Relaxed crystal structures

ZnSe (Fm-3m), relaxed in r2SCAN+rVV10:
{"group": "Fm-3m", "cell": {"a": 5.292}, "sites": [["Zn", "4a", 0, 0, 0], ["Se", "4b", 0.5, 0.5, 0.5]]}

MgS2 (Pa-3), relaxed in r2SCAN+rVV10:
{"group": "Pa-3", "cell": {"a": 6.084}, "sites": [["Mg", "4a", 0, 0, 0], ["S", "8c", 0.4007, 0.4007, 0.4007]]}

MgH2 (Pa-3), relaxed in r2SCAN+rVV10:
{"group": "Pa-3", "cell": {"a": 4.778}, "sites": [["Mg", "4a", 0, 0, 0], ["H", "8c", 0.3445, 0.3445, 0.3445]]}
